Relaxed structures from a DFT study of interstitial Li at the intrinsic stacking fault on (111) in Ge (Fd-3m)

They can include metastable forms, forms that only their symmetry keeps from distorting, and reference structures, such as a clean host or a free molecule. Many lattices were held, and may come from another functional. Learned potentials proposed many of the starting structures, and made any amorphous part.

A periodic cell with the fault and a point defect at one site (192 Ge and 1 Li atoms, charge +1), relaxed in r2SCAN:
193
Lattice="12.0491 -6.9566 0 0 13.9131 0 0 0 26.2725" pbc="T T T"
Ge 6.024 -3.477 2.437
Ge 10.041 -3.477 2.44
Ge 0 0.002 2.439
Ge 4.016 0.002 2.44
Ge 8.032 0.002 2.439
Ge 2.007 3.48 2.44
Ge 6.024 3.48 2.437
Ge 10.04 3.48 2.44
Ge -0.001 6.959 2.439
Ge 4.016 6.958 2.44
Ge 8.032 6.958 2.44
Ge 2.008 10.437 2.44
Ge 8.033 -4.635 3.255
Ge 2.008 -1.157 3.255
Ge 6.025 -1.158 3.254
Ge 10.041 -1.157 3.255
Ge 0 2.321 3.256
Ge 4.016 2.321 3.255
Ge 8.032 2.321 3.253
Ge 2.008 5.8 3.255
Ge 6.024 5.799 3.255
Ge 10.041 5.8 3.255
Ge 0 9.278 3.255
Ge 4.017 9.277 3.254
Ge 8.031 -4.637 5.714
Ge 2.008 -1.159 5.714
Ge 6.024 -1.16 5.713
Ge 10.039 -1.158 5.714
Ge -0.001 2.32 5.715
Ge 4.016 2.32 5.714
Ge 8.031 2.32 5.711
Ge 12.048 2.321 5.714
Ge 2.007 5.799 5.714
Ge 6.023 5.797 5.714
Ge 10.04 5.797 5.714
Ge 4.015 9.276 5.712
Ge 10.04 -5.796 6.529
Ge 4.016 -2.319 6.528
Ge 8.033 -2.319 6.53
Ge 2.008 1.16 6.529
Ge 6.025 1.16 6.528
Ge 10.04 1.161 6.528
Ge -0.001 4.64 6.529
Ge 4.014 4.638 6.531
Ge 8.032 4.638 6.528
Ge 2.008 8.118 6.528
Ge 6.023 8.117 6.528
Ge 0 11.597 6.531
Ge 8.029 -2.319 8.988
Ge 12.047 -2.319 8.987
Ge 2.006 1.158 8.987
Ge 6.025 1.16 8.984
Ge 10.035 1.161 8.984
Ge 4.016 4.638 8.989
Ge 8.03 4.633 8.984
Ge 12.047 4.635 8.988
Ge 2.008 8.117 8.984
Ge 6.019 8.116 8.984
Ge 10.039 8.115 8.987
Ge 4.014 11.59 8.984
Ge 12.047 -6.956 9.806
Ge 10.04 -3.479 9.805
Ge 4.018 -0.002 9.797
Ge 8.032 -0.001 9.807
Ge 12.047 0.003 9.798
Ge 2.006 3.477 9.805
Ge 6.023 3.477 9.809
Ge 10.039 3.478 9.808
Ge 4.014 6.957 9.808
Ge 8.029 6.954 9.797
Ge 2.007 10.434 9.808
Ge 6.023 10.433 9.809
Ge 10.031 -3.474 12.284
Ge 4.056 -0.025 12.271
Ge 8.036 -0.002 12.282
Ge 2.019 3.482 12.284
Ge 6.022 3.475 12.284
Ge 10.04 3.479 12.282
Ge 7.992 6.932 12.271
Ge 0 6.998 12.272
Ge 4.013 6.956 12.282
Ge 2.008 10.435 12.283
Ge 6.026 10.432 12.284
Ge 0 13.9 12.285
Ge 8.026 -2.317 13.121
Ge 2.056 1.13 13.098
Ge 6.035 1.16 13.12
Ge 10.032 1.164 13.121
Ge 4.021 4.641 13.121
Ge 8.03 4.624 13.12
Ge 12.048 4.628 13.122
Ge -0.001 4.686 13.099
Ge 2.015 8.121 13.121
Ge 6.012 8.118 13.12
Ge 9.991 8.086 13.098
Ge 4.016 11.581 13.121
Li 12.042 -4.662 14.351
Ge 8.027 -2.317 15.594
Ge 2.057 1.132 15.619
Ge 6.034 1.161 15.594
Ge 10.031 1.165 15.595
Ge 4.021 4.64 15.594
Ge 8.031 4.625 15.594
Ge 0 4.686 15.619
Ge 2.015 8.122 15.595
Ge 6.013 8.118 15.595
Ge 9.992 8.087 15.62
Ge -0.001 11.585 15.595
Ge 4.017 11.582 15.595
Ge 10.032 -3.474 16.429
Ge 4.057 -0.024 16.442
Ge 8.035 -0.002 16.429
Ge 2.018 3.482 16.43
Ge 6.022 3.476 16.426
Ge 10.041 3.479 16.429
Ge 7.992 6.932 16.441
Ge 0 6.999 16.439
Ge 4.013 6.955 16.429
Ge 2.008 10.436 16.43
Ge 6.027 10.432 16.427
Ge 0.001 13.901 16.427
Ge 10.043 -3.48 18.89
Ge 0 0.003 18.887
Ge 4.017 -0.002 18.897
Ge 8.031 0.001 18.885
Ge 2.005 3.477 18.89
Ge 6.025 3.478 18.882
Ge 10.04 3.477 18.885
Ge -0.001 6.958 18.894
Ge 4.016 6.957 18.885
Ge 8.03 6.955 18.897
Ge 2.008 10.433 18.885
Ge 6.022 10.434 18.883
Ge 8.031 -4.636 19.702
Ge 6.028 -1.162 19.705
Ge 10.038 -1.159 19.702
Ge 0 2.319 19.707
Ge 4.018 2.321 19.702
Ge 8.032 2.319 19.703
Ge 2.01 5.798 19.702
Ge 6.021 5.794 19.705
Ge 10.042 5.795 19.701
Ge 0 9.279 19.705
Ge 4.017 9.276 19.703
Ge 2.007 12.751 19.702
Ge 8.033 -4.636 22.162
Ge 2.006 -1.158 22.162
Ge 6.025 -1.16 22.164
Ge 10.041 -1.159 22.162
Ge -0.001 2.319 22.166
Ge 4.016 2.32 22.162
Ge 8.032 2.32 22.161
Ge 2.008 5.797 22.162
Ge 6.023 5.797 22.163
Ge 10.042 5.798 22.161
Ge 0 9.276 22.164
Ge 4.016 9.276 22.162
Ge 10.04 -5.796 22.979
Ge 4.016 -2.318 22.978
Ge 8.034 -2.318 22.98
Ge 2.009 1.16 22.979
Ge 6.025 1.16 22.978
Ge 10.041 1.16 22.978
Ge 0 4.639 22.979
Ge 4.016 4.639 22.979
Ge 8.033 4.639 22.978
Ge 2.009 8.117 22.978
Ge 6.025 8.117 22.977
Ge 0 11.595 22.98
Ge 10.041 -5.795 25.438
Ge 4.016 -2.317 25.437
Ge 8.033 -2.317 25.438
Ge 2.009 1.161 25.438
Ge 6.024 1.161 25.437
Ge 10.041 1.161 25.437
Ge 0 4.639 25.438
Ge 4.016 4.639 25.438
Ge 8.034 4.64 25.437
Ge 2.009 8.117 25.437
Ge 6.025 8.117 25.436
Ge 0 11.596 25.438
Ge 6.025 -3.477 26.251
Ge 10.042 -3.477 26.255
Ge 0 0.002 26.253
Ge 4.017 0.002 26.254
Ge 8.033 0.002 26.253
Ge 2.008 3.48 26.254
Ge 6.025 3.48 26.251
Ge 10.041 3.48 26.254
Ge 0 6.959 26.252
Ge 4.017 6.958 26.254
Ge 8.033 6.958 26.254
Ge 2.009 10.436 26.254

A periodic cell with the fault and a point defect at one site (192 Ge and 1 Li atoms, charge +1), relaxed in r2SCAN:
193
Lattice="12.0491 -6.9566 0 0 13.9131 0 0 0 26.2725" pbc="T T T"
Ge 6.024 -3.478 2.434
Ge 10.031 -3.472 2.423
Ge 4.019 -0.001 2.429
Ge 8.033 0.001 2.436
Ge 12.047 0.001 2.434
Ge 2.008 3.483 2.429
Ge 6.034 3.485 2.421
Ge 10.041 3.478 2.436
Ge 4.017 6.958 2.436
Ge 8.031 6.958 2.436
Ge 12.045 6.955 2.426
Ge 2.008 10.424 2.423
Ge 12.039 -4.631 3.223
Ge 6.026 -1.159 3.25
Ge 4.028 2.327 3.223
Ge 2.008 5.8 3.25
Ge 10.039 5.797 3.249
Ge 2.008 12.743 3.223
Ge 8.032 -4.636 3.252
Ge 10.041 -1.158 3.252
Ge 8.033 2.32 3.252
Ge 6.024 5.798 3.252
Ge 0 9.276 3.252
Ge 4.017 9.276 3.252
Ge 8.029 -4.636 5.711
Ge 12.016 -4.618 5.675
Ge 6.027 -1.161 5.709
Ge 10.038 -1.158 5.712
Ge 4.049 2.339 5.675
Ge 8.034 2.32 5.712
Ge 2.007 5.802 5.709
Ge 6.026 5.799 5.712
Ge 10.037 5.796 5.708
Ge -0.001 9.273 5.711
Ge 4.016 9.274 5.712
Ge 2.007 12.716 5.674
Ge 2.009 1.161 6.342
Ge 4.022 -2.319 6.528
Ge 8.034 -2.319 6.532
Ge 6.029 1.156 6.528
Ge 10.04 1.16 6.531
Ge 0.002 4.644 6.528
Ge 4.014 4.644 6.528
Ge 8.031 4.638 6.531
Ge 12.043 4.637 6.527
Ge 2.008 8.119 6.532
Ge 6.024 8.117 6.532
Ge 10.036 8.113 6.527
Ge 2.007 1.16 8.753
Ge 10.029 -5.788 8.987
Ge 8.028 -2.317 8.988
Ge 12.034 -2.314 8.988
Ge 6.033 1.169 8.989
Ge 10.04 1.159 8.988
Ge 4.029 4.642 8.988
Ge 8.035 4.64 8.988
Ge 2.006 8.111 8.988
Ge 6.023 8.116 8.988
Ge 0.002 11.58 8.987
Ge 4.013 11.58 8.988
Ge 12.047 -6.957 9.773
Ge 6.026 -3.48 9.818
Ge 10.034 -3.474 9.818
Ge 4.018 -0.001 9.775
Ge 8.034 -0.001 9.816
Ge 2.008 3.481 9.775
Ge 6.031 3.483 9.82
Ge 10.038 3.478 9.816
Ge -0.001 6.96 9.818
Ge 4.016 6.959 9.816
Ge 8.031 6.956 9.817
Ge 2.008 10.428 9.818
Li 2.009 1.159 11.058
Ge 6.027 -3.479 12.294
Ge 10.036 -3.475 12.292
Ge 4.017 -0.001 12.336
Ge 8.035 -0.002 12.291
Ge 2.008 3.48 12.336
Ge 6.03 3.481 12.295
Ge 10.038 3.477 12.291
Ge 0 6.96 12.294
Ge 4.016 6.96 12.291
Ge 8.03 6.955 12.292
Ge 12.047 6.956 12.335
Ge 2.008 10.429 12.292
Ge 10.029 -5.79 13.126
Ge 8.029 -2.318 13.126
Ge 12.036 -2.314 13.126
Ge 6.034 1.166 13.126
Ge 10.039 1.159 13.125
Ge 4.026 4.643 13.126
Ge 8.035 4.639 13.126
Ge 2.008 8.113 13.126
Ge 6.023 8.115 13.125
Ge 0 11.581 13.125
Ge 4.013 11.581 13.126
Ge 2.006 1.159 13.365
Ge 10.036 -5.794 15.605
Ge 8.031 -2.319 15.601
Ge 12.043 -2.319 15.606
Ge 6.027 1.162 15.605
Ge 10.039 1.159 15.601
Ge 4.02 4.639 15.605
Ge 8.033 4.638 15.601
Ge 2.008 8.114 15.601
Ge 6.023 8.114 15.602
Ge 0 11.588 15.605
Ge 4.014 11.589 15.605
Ge 2.007 1.159 15.793
Ge 6.026 -3.48 16.424
Ge 10.038 -3.477 16.43
Ge 8.035 -0.001 16.426
Ge 6.027 3.48 16.427
Ge 10.039 3.477 16.426
Ge -0.001 6.959 16.424
Ge 4.016 6.959 16.426
Ge 8.03 6.955 16.426
Ge 2.008 10.431 16.429
Ge 4.048 -0.019 16.463
Ge 2.008 3.515 16.463
Ge 12.015 6.937 16.463
Ge 10.038 -3.478 18.886
Ge 4.025 -0.007 18.913
Ge 8.032 -0.001 18.884
Ge 12.047 -0.001 18.881
Ge 2.007 3.489 18.913
Ge 6.025 3.478 18.884
Ge 10.039 3.477 18.884
Ge 12.036 6.949 18.913
Ge 4.015 6.956 18.884
Ge 8.031 6.956 18.884
Ge 2.007 10.432 18.886
Ge 6.023 10.433 18.881
Ge 12.044 -4.637 19.707
Ge 6.033 -1.166 19.711
Ge 10.041 -1.159 19.7
Ge 4.019 2.32 19.706
Ge 8.032 2.318 19.699
Ge 12.047 2.317 19.699
Ge 2.007 5.808 19.711
Ge 6.023 5.797 19.699
Ge 10.03 5.79 19.712
Ge 4.017 9.275 19.699
Ge 8.031 9.274 19.7
Ge 2.007 12.749 19.707
Ge 12.047 -4.638 22.164
Ge 6.027 -1.162 22.165
Ge 10.04 -1.159 22.158
Ge 4.017 2.32 22.164
Ge 8.032 2.319 22.158
Ge 12.048 2.317 22.158
Ge 2.007 5.801 22.165
Ge 6.024 5.797 22.158
Ge 10.036 5.795 22.166
Ge 4.016 9.275 22.158
Ge 8.03 9.275 22.158
Ge 2.007 12.752 22.164
Ge 4.017 -2.32 22.975
Ge 8.034 -2.32 22.976
Ge 2.008 1.16 22.975
Ge 6.026 1.159 22.975
Ge 10.04 1.16 22.975
Ge -0.001 4.639 22.975
Ge 4.016 4.64 22.975
Ge 8.031 4.637 22.976
Ge 12.047 4.635 22.975
Ge 2.008 8.118 22.976
Ge 6.024 8.115 22.975
Ge 10.038 8.116 22.975
Ge 10.037 -5.796 25.432
Ge 4.016 -2.32 25.432
Ge 8.03 -2.317 25.431
Ge 12.047 -2.317 25.432
Ge 2.008 1.16 25.433
Ge 6.026 1.16 25.432
Ge 10.039 1.16 25.433
Ge 4.016 4.64 25.432
Ge 8.035 4.639 25.432
Ge 12.048 4.635 25.432
Ge 2.008 8.114 25.431
Ge 6.024 8.116 25.433
Ge 6.025 -3.478 26.248
Ge 10.037 -3.476 26.242
Ge 4.018 0 26.245
Ge 2.008 3.481 26.245
Ge 6.028 3.481 26.24
Ge -0.001 6.958 26.248
Ge 12.047 6.956 26.242
Ge 2.008 10.431 26.242
Ge 8.033 0.001 26.25
Ge 10.04 3.478 26.25
Ge 4.016 6.958 26.25
Ge 8.031 6.957 26.25

A periodic cell with the fault and a point defect at one site (192 Ge and 1 Li atoms, charge +1), relaxed in r2SCAN:
193
Lattice="12.0491 -6.9566 0 0 13.9131 0 0 0 26.2725" pbc="T T T"
Ge 10.04 -3.48 2.44
Ge 4.015 -0.001 2.441
Ge 8.032 -0.002 2.441
Ge 2.007 3.477 2.441
Ge 6.023 3.477 2.439
Ge 10.039 3.477 2.44
Ge -0.001 6.955 2.438
Ge 4.015 6.956 2.441
Ge 8.031 6.955 2.44
Ge 12.047 6.955 2.439
Ge 2.007 10.434 2.44
Ge 6.023 10.434 2.437
Ge 6.024 -1.161 3.255
Ge 10.041 -1.161 3.256
Ge -0.001 2.317 3.255
Ge 4.016 2.318 3.256
Ge 8.032 2.318 3.256
Ge 2.008 5.796 3.255
Ge 6.024 5.796 3.255
Ge 10.039 5.796 3.256
Ge -0.001 9.274 3.254
Ge 4.016 9.275 3.255
Ge 8.031 9.275 3.254
Ge 2.007 12.753 3.255
Ge 8.031 -4.638 5.712
Ge 12.047 -4.638 5.714
Ge 6.023 -1.16 5.714
Ge 10.04 -1.161 5.715
Ge 4.015 2.318 5.716
Ge 8.032 2.319 5.715
Ge 12.048 2.318 5.712
Ge 2.006 5.797 5.714
Ge 6.023 5.797 5.714
Ge 10.038 5.796 5.715
Ge 4.015 9.276 5.714
Ge 2.006 12.753 5.714
Ge 4.015 -2.318 6.531
Ge 8.032 -2.32 6.528
Ge 2.006 1.159 6.529
Ge 6.024 1.159 6.53
Ge 10.041 1.159 6.528
Ge 0 4.637 6.531
Ge 4.015 4.638 6.53
Ge 8.03 4.637 6.531
Ge 12.047 4.637 6.528
Ge 2.007 8.116 6.528
Ge 6.024 8.117 6.528
Ge 10.039 8.116 6.528
Ge 8.031 -2.322 8.985
Ge 12.046 -2.318 8.989
Ge 2.005 1.159 8.987
Ge 6.023 1.159 8.988
Ge 10.042 1.161 8.985
Ge 4.014 4.638 8.988
Ge 8.031 4.638 8.989
Ge 12.046 4.634 8.984
Ge 2.003 8.118 8.985
Ge 6.025 8.118 8.985
Ge 10.035 8.117 8.984
Ge 4.014 11.593 8.989
Ge 6.024 -3.477 9.81
Ge 10.04 -3.478 9.808
Ge 4.015 0.002 9.805
Ge 8.034 -0.001 9.798
Ge 2.008 3.478 9.805
Ge 6.021 3.478 9.807
Ge 10.039 3.478 9.808
Ge -0.001 6.958 9.81
Ge 4.015 6.961 9.798
Ge 8.03 6.957 9.808
Ge 12.044 6.955 9.798
Ge 2.006 10.436 9.808
Ge 6.026 -3.474 12.285
Ge 10.043 -3.478 12.282
Ge 4.015 -0.011 12.283
Ge 8.071 -0.02 12.272
Ge 1.998 3.485 12.284
Ge 6.034 3.486 12.286
Ge 10.039 3.478 12.283
Ge 12.009 6.935 12.272
Ge 0.002 6.957 12.285
Ge 4.016 7.004 12.271
Ge 8.03 6.957 12.283
Ge 2.007 10.439 12.282
Ge 8.034 -2.328 13.121
Ge 12.041 -2.315 13.122
Ge 1.96 1.133 13.098
Ge 6.069 1.132 13.098
Ge 10.05 1.165 13.121
Ge 8.038 4.642 13.122
Ge 12.046 4.627 13.121
Ge 4.014 4.695 13.097
Ge 1.999 8.125 13.121
Ge 6.033 8.124 13.121
Ge 10.028 8.121 13.121
Ge 4.015 11.587 13.122
Li 4.017 2.332 14.345
Ge 10.029 -5.792 15.595
Ge 8.035 -2.327 15.595
Ge 12.043 -2.315 15.595
Ge 1.963 1.134 15.619
Ge 6.068 1.133 15.618
Ge 10.051 1.165 15.595
Ge 8.039 4.642 15.595
Ge 12.047 4.628 15.595
Ge 4.015 4.693 15.62
Ge 2 8.125 15.595
Ge 6.033 8.124 15.595
Ge 4.016 11.588 15.594
Ge 6.026 -3.474 16.426
Ge 10.043 -3.478 16.43
Ge 4.016 -0.01 16.43
Ge 8.072 -0.02 16.441
Ge 1.999 3.485 16.43
Ge 6.034 3.485 16.427
Ge 10.04 3.478 16.43
Ge 12.01 6.936 16.44
Ge 0.003 6.957 16.427
Ge 4.017 7.004 16.441
Ge 8.031 6.957 16.429
Ge 2.008 10.439 16.429
Ge 6.025 -3.479 18.883
Ge 10.039 -3.478 18.886
Ge 4.016 0.003 18.89
Ge 8.034 -0.001 18.897
Ge 2.011 3.476 18.891
Ge 6.022 3.477 18.887
Ge 10.042 3.478 18.885
Ge -0.001 6.958 18.883
Ge 4.016 6.958 18.897
Ge 8.033 6.958 18.885
Ge 12.047 6.956 18.895
Ge 2.007 10.434 18.885
Ge 8.033 -4.637 19.703
Ge 12.047 -4.636 19.703
Ge 6.024 -1.162 19.702
Ge 10.045 -1.161 19.705
Ge 4.017 2.319 19.707
Ge 8.035 2.321 19.702
Ge 2.006 5.798 19.702
Ge 6.027 5.798 19.702
Ge 10.038 5.795 19.706
Ge 0.001 9.275 19.703
Ge 4.017 9.28 19.705
Ge 2.008 12.752 19.703
Ge 8.032 -4.639 22.162
Ge 2.008 -1.16 22.162
Ge 6.024 -1.161 22.162
Ge 10.042 -1.16 22.163
Ge 0 2.318 22.163
Ge 4.017 2.318 22.166
Ge 8.031 2.319 22.162
Ge 2.007 5.795 22.162
Ge 6.024 5.795 22.162
Ge 10.041 5.796 22.164
Ge 0 9.274 22.162
Ge 4.017 9.275 22.163
Ge 10.041 -5.797 22.978
Ge 4.016 -2.319 22.98
Ge 8.033 -2.319 22.978
Ge 2.009 1.159 22.98
Ge 6.025 1.158 22.979
Ge 10.041 1.159 22.978
Ge 0 4.636 22.98
Ge 4.016 4.638 22.979
Ge 8.033 4.637 22.98
Ge 2.009 8.115 22.978
Ge 6.025 8.114 22.978
Ge 0.001 11.593 22.978
Ge 8.032 -2.32 25.437
Ge 2.007 1.158 25.439
Ge 6.024 1.157 25.438
Ge 10.039 1.158 25.437
Ge -0.001 4.635 25.438
Ge 4.015 4.636 25.438
Ge 8.032 4.636 25.439
Ge 2.008 8.114 25.437
Ge 6.024 8.113 25.437
Ge 10.04 8.114 25.437
Ge -0.001 11.592 25.437
Ge 4.015 11.593 25.438
Ge 10.041 -3.48 26.254
Ge 4.016 -0.001 26.255
Ge 8.033 -0.002 26.255
Ge 2.008 3.477 26.255
Ge 6.024 3.477 26.253
Ge 10.041 3.477 26.254
Ge 0 6.955 26.252
Ge 4.016 6.955 26.255
Ge 8.032 6.955 26.254
Ge 2.008 10.433 26.254
Ge 6.024 10.433 26.251
Ge -0.001 13.911 26.253

A periodic cell with the fault and a point defect at one site (192 Ge and 1 Li atoms, charge +1), relaxed in r2SCAN:
193
Lattice="12.0491 -6.9566 0 0 13.9131 0 0 0 26.2725" pbc="T T T"
Ge 10.045 -3.482 2.436
Ge 4.021 -0.004 2.436
Ge 8.037 -0.004 2.437
Ge 2.013 3.475 2.436
Ge 6.029 3.474 2.435
Ge 10.045 3.475 2.437
Ge 0.004 6.952 2.433
Ge 4.02 6.953 2.437
Ge 8.037 6.953 2.436
Ge 2.013 10.431 2.437
Ge 6.029 10.431 2.435
Ge 0.004 13.908 2.434
Ge 0.005 2.315 3.248
Ge 8.038 -4.642 3.252
Ge 2.013 -1.162 3.252
Ge 6.029 -1.163 3.251
Ge 10.047 -1.163 3.252
Ge 4.021 2.315 3.252
Ge 8.037 2.315 3.252
Ge 2.012 5.794 3.252
Ge 6.03 5.794 3.25
Ge 10.046 5.794 3.252
Ge 0.005 9.271 3.25
Ge 4.022 9.272 3.252
Ge 2.016 -1.164 5.712
Ge 6.026 -1.162 5.709
Ge 10.047 -1.161 5.712
Ge 0.005 2.315 5.707
Ge 4.023 2.313 5.712
Ge 8.037 2.315 5.711
Ge 2.012 5.796 5.712
Ge 6.033 5.795 5.708
Ge 10.043 5.793 5.712
Ge 0.004 9.267 5.708
Ge 4.021 9.271 5.71
Ge 8.036 9.27 5.712
Ge 10.049 -5.799 6.525
Ge 8.037 -2.322 6.518
Ge 2.011 1.158 6.524
Ge 6.031 1.155 6.53
Ge 10.045 1.157 6.529
Ge 0.005 4.631 6.525
Ge 4.023 4.635 6.518
Ge 8.037 4.633 6.53
Ge 2.014 8.114 6.529
Ge 6.028 8.112 6.529
Ge 0.005 11.589 6.517
Ge 4.023 11.589 6.53
Ge 7.999 -2.301 8.974
Ge 2.021 1.151 8.985
Ge 6.026 1.157 8.985
Ge 10.044 1.153 8.985
Ge 0.005 4.645 8.985
Ge 8.039 4.635 8.985
Ge 4.061 4.657 8.973
Ge 2.012 8.11 8.985
Ge 6.03 8.114 8.985
Ge 10.036 8.107 8.985
Ge 0.004 11.545 8.972
Ge 4.018 11.591 8.985
Ge 10.002 -3.456 9.795
Ge 4.027 -0.007 9.818
Ge 8.035 0.007 9.817
Ge 2.06 3.503 9.794
Ge 6.04 3.471 9.82
Ge 10.037 3.468 9.818
Ge 0.004 6.96 9.82
Ge 4.023 6.964 9.818
Ge 8.031 6.95 9.818
Ge 2.021 10.424 9.818
Ge 6.019 10.428 9.819
Ge 0.005 13.856 9.794
Li 0.022 2.312 11.067
Ge 10.001 -3.455 12.315
Ge 4.028 -0.007 12.291
Ge 8.036 0.008 12.291
Ge 2.062 3.504 12.317
Ge 6.041 3.471 12.294
Ge 10.037 3.468 12.292
Ge 0.005 6.961 12.293
Ge 4.023 6.965 12.291
Ge 8.031 6.95 12.291
Ge 2.022 10.425 12.292
Ge 6.02 10.428 12.294
Ge 0.005 13.855 12.317
Ge 7.999 -2.3 13.142
Ge 2.023 1.15 13.13
Ge 6.026 1.157 13.129
Ge 10.043 1.154 13.129
Ge 0.005 4.645 13.13
Ge 8.04 4.636 13.129
Ge 4.061 4.658 13.143
Ge 2.013 8.11 13.13
Ge 6.03 8.114 13.129
Ge 10.035 8.107 13.129
Ge 0.004 11.545 13.142
Ge 4.017 11.591 13.129
Ge 10.046 -5.799 15.608
Ge 8.034 -2.32 15.616
Ge 2.011 1.157 15.609
Ge 6.028 1.157 15.604
Ge 10.043 1.156 15.604
Ge 0.004 4.633 15.609
Ge 4.023 4.637 15.617
Ge 8.038 4.635 15.604
Ge 2.013 8.113 15.605
Ge 6.029 8.113 15.604
Ge 0.004 11.587 15.616
Ge 4.019 11.591 15.604
Ge 10.045 -3.481 16.427
Ge 0.005 -0.003 16.425
Ge 4.023 -0.003 16.425
Ge 8.037 0.001 16.43
Ge 2.013 3.476 16.428
Ge 6.033 3.474 16.428
Ge 10.043 3.474 16.43
Ge 0.004 6.956 16.423
Ge 4.021 6.958 16.43
Ge 8.036 6.954 16.426
Ge 2.015 10.43 16.43
Ge 6.026 10.431 16.427
Ge 10.044 -3.481 18.885
Ge 4.019 -0.003 18.883
Ge 8.035 -0.002 18.886
Ge 2.012 3.476 18.886
Ge 6.029 3.475 18.884
Ge 10.044 3.475 18.886
Ge 0.003 6.953 18.881
Ge 4.02 6.954 18.887
Ge 8.037 6.954 18.884
Ge 2.012 10.431 18.886
Ge 6.027 10.432 18.884
Ge 0.003 13.91 18.883
Ge 8.036 -4.64 19.7
Ge 2.012 -1.162 19.7
Ge 6.028 -1.162 19.699
Ge 10.045 -1.161 19.7
Ge 0.004 2.316 19.699
Ge 4.021 2.316 19.7
Ge 8.036 2.316 19.702
Ge 2.012 5.795 19.7
Ge 6.029 5.794 19.7
Ge 10.045 5.794 19.7
Ge 0.004 9.271 19.7
Ge 4.021 9.273 19.702
Ge 8.036 -4.641 22.159
Ge 2.011 -1.163 22.159
Ge 6.028 -1.163 22.159
Ge 10.045 -1.163 22.159
Ge 0.004 2.315 22.158
Ge 4.02 2.316 22.159
Ge 8.036 2.316 22.16
Ge 2.012 5.794 22.159
Ge 6.029 5.794 22.159
Ge 10.045 5.794 22.159
Ge 0.004 9.271 22.159
Ge 4.021 9.272 22.16
Ge 10.045 -5.8 22.974
Ge 4.02 -2.321 22.975
Ge 8.037 -2.322 22.974
Ge 2.013 1.157 22.975
Ge 6.029 1.156 22.975
Ge 10.045 1.157 22.975
Ge 0.005 4.634 22.975
Ge 4.02 4.635 22.975
Ge 8.038 4.635 22.976
Ge 2.013 8.113 22.975
Ge 6.029 8.112 22.975
Ge 0.004 11.59 22.974
Ge 8.037 -2.322 25.433
Ge 2.012 1.156 25.433
Ge 6.028 1.155 25.434
Ge 10.044 1.156 25.434
Ge 0.004 4.633 25.433
Ge 4.02 4.634 25.434
Ge 8.037 4.634 25.434
Ge 2.012 8.113 25.434
Ge 6.028 8.112 25.434
Ge 10.044 8.112 25.433
Ge 0.004 11.589 25.433
Ge 4.02 11.591 25.434
Ge 6.029 -3.482 26.248
Ge 10.045 -3.482 26.25
Ge 6.029 3.474 26.248
Ge 0.004 6.952 26.247
Ge 0.004 13.909 26.247
Ge 4.02 -0.003 26.25
Ge 8.037 -0.004 26.251
Ge 2.013 3.475 26.25
Ge 10.045 3.475 26.251
Ge 4.02 6.953 26.251
Ge 8.037 6.953 26.25
Ge 2.012 10.432 26.251
